Relaxed surfaces of ZrLi2O3 (C2/m)

Miller indices refer to the conventional cell with roughly a = 5.5 Å, b = 9.4 Å, c = 5.3 Å, beta = 110.0°. A slab's termination, or an adsorbate's site, needn't be the most stable one. Unless it was free, the lattice is the bulk crystal's, which may come from another functional.

A (001) slab (24 Li, 36 O and 12 Zr atoms), relaxed in r2SCAN:
72
Lattice="5.3852 0 0 -0.0744 9.37 0 0 0 29.6921" pbc="T T F"
Li 0.214 2.322 7.929
Li 3.163 3.689 7.975
Li 1.403 6.898 8.168
O 1.991 2.399 8.658
O 5.037 0.763 8.771
O 2.331 5.244 8.754
O 2.245 8.507 8.823
O 4.864 3.818 8.863
O 5.009 6.963 8.894
Zr 4.068 8.577 9.741
Zr 1.46 0.719 9.799
Zr 4.022 5.498 9.93
Zr 1.299 3.881 10.022
Li 4.178 2.256 10.115
Li 1.296 7.075 10.524
O 3.179 0.71 10.977
O 0.639 2.256 11.076
O 0.366 5.335 11.13
O 3.241 7.045 11.053
O 0.381 8.715 11.09
O 3.059 3.989 11.156
Li 5.1 0.848 12.274
Li 2.425 2.26 12.274
Li 4.823 7.288 12.449
Li 2.179 8.715 12.37
Li 4.709 3.989 12.465
Li 2.177 5.314 12.525
O 1.445 0.909 13.646
O 4.123 2.258 13.603
O 1.197 4.013 13.729
O 1.253 6.982 13.728
O 3.848 8.588 13.701
O 3.937 5.55 13.764
Zr 3.18 0.822 14.824
Zr 0.481 2.386 14.777
Li 3.086 3.946 14.846
Li 0.356 8.631 14.846
Zr 0.306 5.507 14.915
Zr 2.992 7.071 14.869
O 2.235 2.342 15.928
O 4.919 0.91 15.964
O 4.975 3.879 15.963
O 4.727 6.984 16.046
O 2.249 8.675 15.991
O 2.049 5.635 16.09
Li 1.349 0.605 17.243
Li 3.994 2.578 17.167
Li 1.462 3.904 17.227
Li 3.918 8.548 17.322
Li 3.747 5.633 17.418
Li 1.071 7.044 17.418
O 3.113 3.904 18.536
O 2.93 0.848 18.64
O 0.421 2.557 18.562
O 0.148 5.636 18.616
O 0.331 8.548 18.602
O 2.993 7.183 18.715
Li 4.876 0.818 19.169
Li 1.994 5.636 19.577
Zr 4.872 4.011 19.67
Zr 2.15 2.395 19.762
Zr 4.711 7.174 19.893
Zr 2.029 8.685 19.951
O 1.163 0.93 20.798
O 1.308 4.074 20.829
O 3.841 2.648 20.938
O 1.135 7.13 20.922
O 3.852 8.756 20.869
O 4.18 5.494 21.034
Li 4.768 0.994 21.524
Li 3.008 4.204 21.718
Li 0.572 5.57 21.763

A (001) slab (12 Li, 18 O and 6 Zr atoms), relaxed in r2SCAN with the first 12 atoms held:
36
Lattice="5.3852 0 0 -2.6554 4.685 0 0 0 28.425" pbc="T T F"
Li 2.124 0.826 12.397
Li -0.329 2.255 12.397
Li 2.263 3.883 12.397
O 3.934 0.736 13.708
O 1.398 2.399 13.664
O -1.3 3.785 13.708
Li 0.43 0.739 14.846
Zr 3.147 2.293 14.846
Zr 0.443 3.869 14.846
O 2.312 0.742 15.984
O -0.495 2.377 15.984
O 2.192 3.763 16.028
Li 0.542 0.931 7.52
Li 3.068 2.39 7.513
Li 0.567 3.848 7.513
O 2.334 0.7 8.521
O -0.542 2.375 8.521
O 2.377 4.079 8.505
Zr 4.058 0.812 9.787
Zr -1.294 3.931 9.787
Li 1.379 2.366 10.072
O 3.23 2.381 10.836
O 0.479 3.984 10.836
O 0.442 0.759 10.887
Li 1.341 2.301 17.51
Li 4.069 0.524 17.561
Li -1.55 3.798 17.561
O 0.508 0.871 18.555
O 3.213 2.02 18.566
O 0.173 3.791 18.566
Zr 2.19 0.664 19.918
Zr -0.503 2.233 19.918
O 3.961 0.712 20.888
O 1.277 2.191 20.881
O -1.334 3.797 20.888
Li 2.207 3.787 21.314

A (021) slab (32 Li, 48 O and 16 Zr atoms), relaxed in r2SCAN:
96
Lattice="5.4223 0 0 1.7097 13.5107 0 0 0 28.493" pbc="T T F"
Li 5.151 3.183 7.763
O 4.414 1.369 7.877
O 5.178 7.752 7.967
Li 4.259 5.972 8.446
Li 4.948 12.542 8.445
O 3.638 4.078 8.451
O 4.298 10.804 8.523
Zr 3.731 8.966 8.726
Zr 2.85 2.28 8.823
O 1.907 0.324 8.945
O 2.721 6.944 9.025
O 0.926 2.911 9.241
Li 2.115 5.009 9.421
Zr 5.52 0.929 9.539
O 1.876 9.573 9.514
Li 2.72 11.445 9.456
Zr 6.377 7.71 9.581
O 6.427 12.584 9.974
O 5.584 5.812 10.077
Li 5.589 10.628 10.124
Li 4.801 3.967 10.212
O 3.758 1.906 10.512
O 4.614 8.675 10.483
Li 2.667 0.095 10.937
Li 3.568 6.899 10.954
O 2.561 4.735 11.313
O 3.41 11.575 11.291
O 0.782 0.882 11.592
Li 2.465 9.506 11.551
O 1.66 7.602 11.691
Li 1.586 2.761 11.753
Zr 1.69 12.5 12.022
Zr 0.853 5.736 12.051
O 5.336 3.825 12.293
O 6.182 10.621 12.265
Li 4.476 1.823 12.443
Li 5.383 8.585 12.468
O 4.476 6.456 12.829
O 5.326 13.24 12.802
Zr 3.554 4.592 13.099
Zr 4.392 11.363 13.072
O 3.609 9.462 13.432
O 2.769 2.668 13.461
Li 1.867 0.748 13.639
Li 2.722 7.537 13.571
O 2.654 12.295 13.829
O 1.815 5.476 13.878
Li 1.706 10.272 14.194
Li 0.858 3.584 14.299
O 6.172 8.38 14.615
O 5.333 1.561 14.664
Li 5.265 6.319 14.922
Li 6.12 13.108 14.854
O 5.218 11.189 15.032
O 4.377 4.394 15.061
Zr 3.595 2.493 15.421
Zr 4.433 9.265 15.394
O 2.661 0.617 15.691
O 3.511 7.4 15.664
Li 2.604 5.272 16.025
Li 3.511 12.033 16.05
O 1.805 3.235 16.228
O 2.65 10.031 16.2
Zr 1.711 8.12 16.442
Zr 0.875 1.356 16.471
Li 6.401 11.096 16.74
O 0.905 6.254 16.802
Li 5.521 4.35 16.942
O 1.783 12.974 16.901
O 4.577 2.281 17.202
O 5.426 9.121 17.18
Li 4.419 6.957 17.539
Li 3.61 0.251 17.556
O 3.373 5.181 18.01
O 4.229 11.95 17.981
Li 3.185 9.889 18.281
Li 2.397 3.228 18.369
O 2.403 8.044 18.416
O 1.559 1.272 18.519
Zr 1.61 6.146 18.912
Li 5.267 2.411 19.037
O 0.689 4.283 18.979
Zr 2.467 12.927 18.954
Li 5.872 8.847 19.072
O 1.638 10.945 19.252
O 4.37 0.021 19.548
O 5.266 6.912 19.468
Zr 5.137 11.577 19.67
Zr 4.256 4.89 19.767
Li 3.039 1.314 20.048
O 3.689 3.052 19.97
Li 3.728 7.884 20.047
O 4.349 9.778 20.042
O 2.809 6.105 20.526
O 3.573 12.487 20.616
Li 2.836 10.673 20.73
